Relaxed structures: Pnnm PtO2(110) on F-43m ZnTe(100)

2 cells of PtO2(110) on 2 of ZnTe(100), with [1-10] along [001]; the film is strained by −3.5% and −4.7% in the plane and +2.7% along its normal. The learned potential PET-MAD placed the film on the substrate, for up to three pairs of terminations. DFT then relaxed up to 6 Å on each side of the interface, with the rest of the substrate held and the rest of the film rigid, and the same atoms of each slab alone.

The interface (56 O, 28 Pt, 12 Te and 12 Zn atoms), relaxed in r2SCAN+rVV10:
108
Lattice="4.303 4.303 0 -4.303 4.303 0 0 0 56" pbc="T T F"
Te 0.006 6.438 7.568
Zn -1.569 6.461 9.495
Zn 1.576 6.464 9.5
Te -2.152 4.312 10.891
Te 2.153 4.307 10.889
Zn 0 0.021 12.429
Zn 0.001 4.281 12.427
Te 0 2.151 13.941
Te 0 6.455 13.941
Zn -2.151 2.151 15.462
Zn 2.151 2.151 15.462
Te -2.151 4.303 16.983
Te 2.151 4.303 16.983
Zn 0 0 18.505
Zn 0 4.303 18.505
Te 0 2.151 20.026
Te 0 6.455 20.026
Zn 2.156 6.32 21.543
Zn 2.119 2.181 21.561
Te -1.827 4.277 22.942
Te 2.054 4.281 23.173
Zn 0.004 4.833 24.897
Te -0.315 1.37 25.103
Zn -2.798 3.697 25.244
O 0.475 6.495 26.05
O 2.679 4.474 26.177
O 0.11 4.036 26.821
O -2.067 6.184 26.864
Pt -1.818 4.277 27.405
Pt 0.335 2.11 27.469
Pt 1.448 5.379 27.512
Pt -0.725 7.496 27.495
O -1.538 2.421 28.003
O -3.673 4.539 28.003
O 0.097 6.176 28.747
O 2.294 4.061 28.757
O 0.591 2.366 29.613
O -1.58 4.497 29.639
O 2.233 6.16 30.386
O 0.084 8.311 30.389
Pt -0.734 3.195 30.847
Pt 2.491 4.265 30.817
Pt -2.881 5.343 30.848
Pt 0.334 6.413 30.81
O 0.599 4.526 31.263
O -1.552 6.677 31.265
O 0.07 1.843 32.071
O -2.081 3.994 32.071
O 2.673 4.454 32.822
O 0.522 6.606 32.822
O 0.036 3.959 33.663
O -2.116 6.11 33.663
Pt 0.288 2.065 34.085
Pt -1.863 4.217 34.085
Pt 1.364 5.292 34.085
Pt -0.788 7.443 34.085
O -1.611 2.322 34.511
O -3.763 4.474 34.511
O 2.211 3.983 35.348
O 0.059 6.135 35.348
O 0.511 2.292 36.099
O -1.641 4.443 36.099
O 2.176 6.099 36.94
O 0.024 8.25 36.94
Pt -0.799 3.129 37.362
Pt 2.428 4.205 37.363
Pt -2.95 5.281 37.362
Pt 0.277 6.357 37.363
O 0.529 4.463 37.789
O -1.622 6.614 37.789
O 0.048 1.82 38.626
O -2.104 3.972 38.626
O 2.651 4.432 39.377
O 0.499 6.583 39.377
O 0.013 3.936 40.218
O -2.138 6.088 40.218
Pt 0.266 2.043 40.64
Pt -1.886 4.194 40.64
Pt 1.342 5.27 40.64
Pt -0.81 7.421 40.64
O -1.633 2.3 41.066
O -3.785 4.451 41.066
O 2.188 3.961 41.904
O 0.037 6.112 41.904
O 0.488 2.269 42.655
O -1.663 4.421 42.655
O 2.147 6.078 43.495
O -0.005 8.229 43.495
Pt -0.826 3.106 43.913
Pt 2.402 4.183 43.926
Pt -2.978 5.258 43.913
Pt 0.251 6.334 43.926
O 0.503 4.435 44.339
O -1.649 6.586 44.339
O 0.009 1.791 45.151
O -2.142 3.942 45.151
O 2.636 4.423 45.914
O 0.484 6.575 45.914
O -0.035 3.906 46.761
O -2.186 6.057 46.761
Pt 0.224 2.014 47.205
Pt -1.928 4.165 47.205
Pt 1.292 5.231 47.199
Pt -0.86 7.383 47.199
O -1.666 2.272 47.74
O -3.817 4.424 47.74
O 2.101 3.888 48.402
O -0.051 6.039 48.402

The strained slab of Pnnm PtO2(110) alone (56 O and 28 Pt atoms), relaxed in r2SCAN+rVV10:
84
Lattice="4.303 4.303 0 -4.303 4.303 0 0 0 35.84" pbc="T T F"
O 2.775 4.55 6.87
O 0.623 6.701 6.87
O 0.124 4.05 7.556
O -2.027 6.201 7.556
Pt 0.405 2.179 8.1
Pt -1.747 4.33 8.1
Pt 1.473 5.399 8.082
Pt -0.678 7.551 8.082
O -1.495 2.431 8.555
O -3.647 4.582 8.555
O 2.295 4.069 9.354
O 0.144 6.221 9.354
O 0.589 2.361 10.157
O -1.563 4.513 10.157
O 2.231 6.157 10.948
O 0.08 8.309 10.948
Pt -0.737 3.187 11.384
Pt 2.487 4.262 11.361
Pt -2.888 5.338 11.384
Pt 0.336 6.414 11.361
O 0.598 4.524 11.8
O -1.553 6.676 11.8
O 0.102 1.873 12.625
O -2.05 4.024 12.625
O 2.705 4.484 13.376
O 0.554 6.636 13.376
O 0.067 3.989 14.216
O -2.084 6.14 14.216
Pt 0.32 2.095 14.639
Pt -1.832 4.247 14.639
Pt 1.396 5.322 14.639
Pt -0.756 7.474 14.639
O -1.579 2.352 15.065
O -3.731 4.504 15.065
O 2.242 4.013 15.902
O 0.091 6.165 15.902
O 0.542 2.322 16.653
O -1.609 4.473 16.653
O 2.208 6.129 17.494
O 0.056 8.281 17.494
Pt -0.767 3.159 17.916
Pt 2.46 4.236 17.917
Pt -2.918 5.311 17.916
Pt 0.309 6.387 17.917
O 0.561 4.493 18.343
O -1.591 6.644 18.343
O 0.079 1.851 19.18
O -2.072 4.002 19.18
O 2.683 4.462 19.931
O 0.531 6.614 19.931
O 0.045 3.966 20.772
O -2.107 6.118 20.772
Pt 0.297 2.073 21.194
Pt -1.854 4.224 21.194
Pt 1.373 5.3 21.194
Pt -0.778 7.451 21.194
O -1.602 2.33 21.62
O -3.753 4.481 21.62
O 2.22 3.991 22.457
O 0.068 6.142 22.457
O 0.52 2.299 23.209
O -1.632 4.451 23.209
O 2.179 6.108 24.049
O 0.027 8.259 24.049
Pt -0.795 3.136 24.467
Pt 2.434 4.213 24.48
Pt -2.946 5.288 24.467
Pt 0.283 6.365 24.48
O 0.535 4.465 24.893
O -1.617 6.617 24.893
O 0.041 1.821 25.705
O -2.11 3.972 25.705
O 2.668 4.454 26.468
O 0.516 6.605 26.468
O -0.003 3.936 27.315
O -2.154 6.087 27.315
Pt 0.255 2.044 27.759
Pt -1.896 4.195 27.759
Pt 1.323 5.261 27.753
Pt -0.828 7.413 27.753
O -1.634 2.303 28.294
O -3.786 4.454 28.294
O 2.133 3.918 28.956
O -0.019 6.069 28.956

The interface (56 O, 28 Pt, 12 Te and 12 Zn atoms), relaxed in r2SCAN+rVV10:
108
Lattice="4.303 4.303 0 -4.303 4.303 0 0 0 53.76" pbc="T T F"
Zn -0.003 0.005 7.222
Te 0.002 2.439 7.27
Te 0.004 6.177 7.266
Zn -2.15 2.154 8.861
Zn -2.147 6.455 8.859
Te -2.165 4.304 10.397
Te 2.165 4.303 10.397
Zn 0 0 11.922
Zn 0 4.303 11.922
Te 0 2.151 13.443
Te 0 6.455 13.443
Zn -2.151 2.151 14.964
Zn 2.151 2.151 14.964
Te -2.151 4.303 16.486
Te 2.151 4.303 16.486
Zn 0 0 18.007
Zn 0 4.303 18.007
Te 0.058 2.168 19.532
Te 0.051 6.431 19.547
Zn -2.034 2.226 21.1
Zn -2.099 6.186 21.08
Te 2.009 4.232 22.361
Te -2.655 4.185 22.69
Zn -0.307 5.015 23.218
O 2.645 4.582 24.334
O 0.327 6.54 24.292
O -0.057 4.041 25.013
O -2.236 6.2 24.99
Pt 0.173 2.125 25.495
Pt -1.998 4.288 25.556
Pt -0.881 7.5 25.616
Pt 1.288 5.385 25.651
O -1.682 2.419 26.081
O -3.859 4.564 26.073
O 2.119 4.047 26.882
O -0.065 6.18 26.886
O 0.393 2.326 27.738
O -1.754 4.488 27.685
O 2.051 6.138 28.485
O -0.098 8.29 28.491
Pt -0.914 3.166 28.935
Pt 2.31 4.244 28.91
Pt -3.069 5.325 28.935
Pt 0.155 6.395 28.916
O 0.419 4.503 29.352
O -1.734 6.658 29.356
O -0.096 1.837 30.171
O -2.248 3.988 30.171
O 2.507 4.448 30.922
O 0.355 6.599 30.922
O -0.131 3.953 31.763
O -2.283 6.104 31.763
Pt 0.122 2.059 32.185
Pt -2.03 4.21 32.185
Pt 1.197 5.286 32.185
Pt -0.954 7.437 32.185
O -1.778 2.316 32.612
O -3.929 4.468 32.612
O 2.044 3.977 33.449
O -0.108 6.128 33.449
O 0.344 2.285 34.2
O -1.807 4.437 34.2
O 2.009 6.093 35.04
O -0.142 8.244 35.04
Pt -0.965 3.123 35.462
Pt 2.262 4.199 35.463
Pt -3.117 5.275 35.462
Pt 0.11 6.351 35.463
O 0.363 4.456 35.889
O -1.789 6.608 35.889
O -0.119 1.814 36.726
O -2.27 3.966 36.726
O 2.484 4.426 37.477
O 0.333 6.577 37.477
O -0.153 3.93 38.318
O -2.305 6.082 38.318
Pt 0.099 2.037 38.741
Pt -2.052 4.188 38.741
Pt 1.175 5.263 38.74
Pt -0.977 7.415 38.74
O -1.8 2.294 39.167
O -3.952 4.445 39.167
O 2.022 3.955 40.004
O -0.13 6.106 40.004
O 0.322 2.263 40.755
O -1.83 4.415 40.755
O 1.98 6.072 41.595
O -0.171 8.223 41.595
Pt -0.993 3.1 42.013
Pt 2.236 4.177 42.027
Pt -3.144 5.252 42.013
Pt 0.084 6.328 42.027
O 0.336 4.429 42.439
O -1.815 6.58 42.439
O -0.157 1.785 43.252
O -2.309 3.936 43.252
O 2.469 4.417 44.015
O 0.318 6.569 44.015
O -0.201 3.9 44.861
O -2.353 6.051 44.861
Pt 0.057 2.007 45.306
Pt -2.094 4.159 45.306
Pt 1.125 5.225 45.3
Pt -1.026 7.377 45.3
O -1.833 2.266 45.841
O -3.984 4.418 45.841
O 1.934 3.881 46.503
O -0.217 6.033 46.503
